Relaxed crystal structures

Au2Ga2Te3Se (C2), relaxed in r2SCAN+rVV10:
{"group": "C2", "cell": {"a": 13.367, "b": 6.16, "c": 6.134, "beta": 116.77}, "sites": [["Au", "4c", 0.1222, 0, 0.8743], ["Ga", "4c", 0.1203, 0.4753, 0.3846], ["Te", "2a", 0, 0.7197, 0], ["Te", "4c", 0.2478, 0.7414, 0.7364], ["Se", "2b", 0, 0.2517, 0.5]]}
